Relaxed structures from a DFT study of a single Ir adatom on one layer of pseudomorphic Ir on Ru(0001)

They can include metastable forms and reference structures, such as a clean host or a free molecule. Learned potentials proposed many of the starting structures, and made any amorphous part.

A clean slab (Ir16Ru48), relaxed in r2SCAN+rVV10 with the first 32 atoms held:
64
Lattice="10.7864 0 0 5.3932 9.3413 0 0 0 21.9" pbc="T T F"
Ru 0 0 2
Ru 2.697 0 2
Ru 5.393 0 2
Ru 8.09 0 2
Ru 1.348 2.335 2
Ru 4.045 2.335 2
Ru 6.742 2.335 2
Ru 9.438 2.335 2
Ru 2.697 4.671 2
Ru 5.393 4.671 2
Ru 8.09 4.671 2
Ru 10.786 4.671 2
Ru 4.045 7.006 2
Ru 6.742 7.006 2
Ru 9.438 7.006 2
Ru 12.135 7.006 2
Ru 2.697 1.557 4.127
Ru 5.393 1.557 4.127
Ru 8.09 1.557 4.127
Ru 10.786 1.557 4.127
Ru 4.045 3.892 4.127
Ru 6.742 3.892 4.127
Ru 9.438 3.892 4.127
Ru 12.135 3.892 4.127
Ru 5.393 6.228 4.127
Ru 8.09 6.228 4.127
Ru 10.786 6.228 4.127
Ru 13.483 6.228 4.127
Ru 6.742 8.563 4.127
Ru 9.438 8.563 4.127
Ru 12.135 8.563 4.127
Ru 14.831 8.563 4.127
Ru 0 0 6.223
Ru 2.697 0 6.223
Ru 5.393 0 6.223
Ru 8.09 0 6.223
Ru 1.348 2.335 6.223
Ru 4.045 2.335 6.223
Ru 6.742 2.335 6.223
Ru 9.438 2.335 6.223
Ru 2.697 4.671 6.223
Ru 5.393 4.671 6.223
Ru 8.09 4.671 6.223
Ru 10.786 4.671 6.223
Ru 4.045 7.006 6.223
Ru 6.742 7.006 6.223
Ru 9.438 7.006 6.223
Ru 12.135 7.006 6.223
Ir 2.697 1.557 8.347
Ir 5.393 1.557 8.347
Ir 8.09 1.557 8.347
Ir 10.786 1.557 8.347
Ir 4.045 3.892 8.347
Ir 6.742 3.892 8.347
Ir 9.438 3.892 8.347
Ir 12.135 3.892 8.347
Ir 5.393 6.228 8.347
Ir 8.09 6.228 8.347
Ir 10.786 6.228 8.347
Ir 13.483 6.228 8.347
Ir 6.742 8.563 8.347
Ir 9.438 8.563 8.347
Ir 12.135 8.563 8.347
Ir 14.831 8.563 8.347

A clean slab (Ir16Ru48), relaxed in PBEsol with the first 32 atoms held:
64
Lattice="10.7644 0 0 5.3822 9.3222 0 0 0 21.8553" pbc="T T F"
Ru 0 0 1.996
Ru 2.691 0 1.996
Ru 5.382 0 1.996
Ru 8.073 0 1.996
Ru 1.345 2.33 1.996
Ru 4.037 2.33 1.996
Ru 6.728 2.33 1.996
Ru 9.419 2.33 1.996
Ru 2.691 4.661 1.996
Ru 5.382 4.661 1.996
Ru 8.073 4.661 1.996
Ru 10.764 4.661 1.996
Ru 4.037 6.992 1.996
Ru 6.728 6.992 1.996
Ru 9.419 6.992 1.996
Ru 12.11 6.992 1.996
Ru 2.691 1.554 4.118
Ru 5.382 1.554 4.118
Ru 8.073 1.554 4.118
Ru 10.764 1.554 4.118
Ru 4.037 3.884 4.118
Ru 6.728 3.884 4.118
Ru 9.419 3.884 4.118
Ru 12.11 3.884 4.118
Ru 5.382 6.215 4.118
Ru 8.073 6.215 4.118
Ru 10.764 6.215 4.118
Ru 13.456 6.215 4.118
Ru 6.728 8.545 4.118
Ru 9.419 8.545 4.118
Ru 12.11 8.545 4.118
Ru 14.801 8.545 4.118
Ru 0 0 6.211
Ru 2.691 0 6.211
Ru 5.382 0 6.211
Ru 8.073 0 6.211
Ru 1.345 2.33 6.211
Ru 4.037 2.33 6.211
Ru 6.728 2.33 6.211
Ru 9.419 2.33 6.211
Ru 2.691 4.661 6.211
Ru 5.382 4.661 6.211
Ru 8.073 4.661 6.211
Ru 10.764 4.661 6.211
Ru 4.037 6.992 6.211
Ru 6.728 6.992 6.211
Ru 9.419 6.992 6.211
Ru 12.11 6.992 6.211
Ir 2.691 1.554 8.332
Ir 5.382 1.554 8.332
Ir 8.073 1.554 8.332
Ir 10.764 1.554 8.332
Ir 4.037 3.884 8.332
Ir 6.728 3.884 8.332
Ir 9.419 3.884 8.332
Ir 12.11 3.884 8.332
Ir 5.382 6.215 8.332
Ir 8.073 6.215 8.332
Ir 10.764 6.215 8.332
Ir 13.456 6.215 8.332
Ir 6.728 8.545 8.332
Ir 9.419 8.545 8.332
Ir 12.11 8.545 8.332
Ir 14.801 8.545 8.332

A clean slab (Ir16Ru48), relaxed in RPBE with the first 32 atoms held:
64
Lattice="10.9376 0 0 5.4688 9.4723 0 0 0 22.207" pbc="T T F"
Ru 0 0 2.028
Ru 2.734 0 2.028
Ru 5.469 0 2.028
Ru 8.203 0 2.028
Ru 1.367 2.368 2.028
Ru 4.102 2.368 2.028
Ru 6.836 2.368 2.028
Ru 9.57 2.368 2.028
Ru 2.734 4.736 2.028
Ru 5.469 4.736 2.028
Ru 8.203 4.736 2.028
Ru 10.938 4.736 2.028
Ru 4.102 7.104 2.028
Ru 6.836 7.104 2.028
Ru 9.57 7.104 2.028
Ru 12.305 7.104 2.028
Ru 2.734 1.579 4.184
Ru 5.469 1.579 4.184
Ru 8.203 1.579 4.184
Ru 10.938 1.579 4.184
Ru 4.102 3.947 4.184
Ru 6.836 3.947 4.184
Ru 9.57 3.947 4.184
Ru 12.305 3.947 4.184
Ru 5.469 6.315 4.184
Ru 8.203 6.315 4.184
Ru 10.938 6.315 4.184
Ru 13.672 6.315 4.184
Ru 6.836 8.683 4.184
Ru 9.57 8.683 4.184
Ru 12.305 8.683 4.184
Ru 15.039 8.683 4.184
Ru 0 0 6.308
Ru 2.734 0 6.308
Ru 5.469 0 6.308
Ru 8.203 0 6.308
Ru 1.367 2.368 6.308
Ru 4.102 2.368 6.308
Ru 6.836 2.368 6.308
Ru 9.57 2.368 6.308
Ru 2.734 4.736 6.308
Ru 5.469 4.736 6.308
Ru 8.203 4.736 6.308
Ru 10.938 4.736 6.308
Ru 4.102 7.104 6.308
Ru 6.836 7.104 6.308
Ru 9.57 7.104 6.308
Ru 12.305 7.104 6.308
Ir 2.734 1.579 8.46
Ir 5.469 1.579 8.46
Ir 8.203 1.579 8.46
Ir 10.938 1.579 8.46
Ir 4.102 3.947 8.46
Ir 6.836 3.947 8.46
Ir 9.57 3.947 8.46
Ir 12.305 3.947 8.46
Ir 5.469 6.315 8.46
Ir 8.203 6.315 8.46
Ir 10.938 6.315 8.46
Ir 13.672 6.315 8.46
Ir 6.836 8.683 8.46
Ir 9.57 8.683 8.46
Ir 12.305 8.683 8.46
Ir 15.039 8.683 8.46
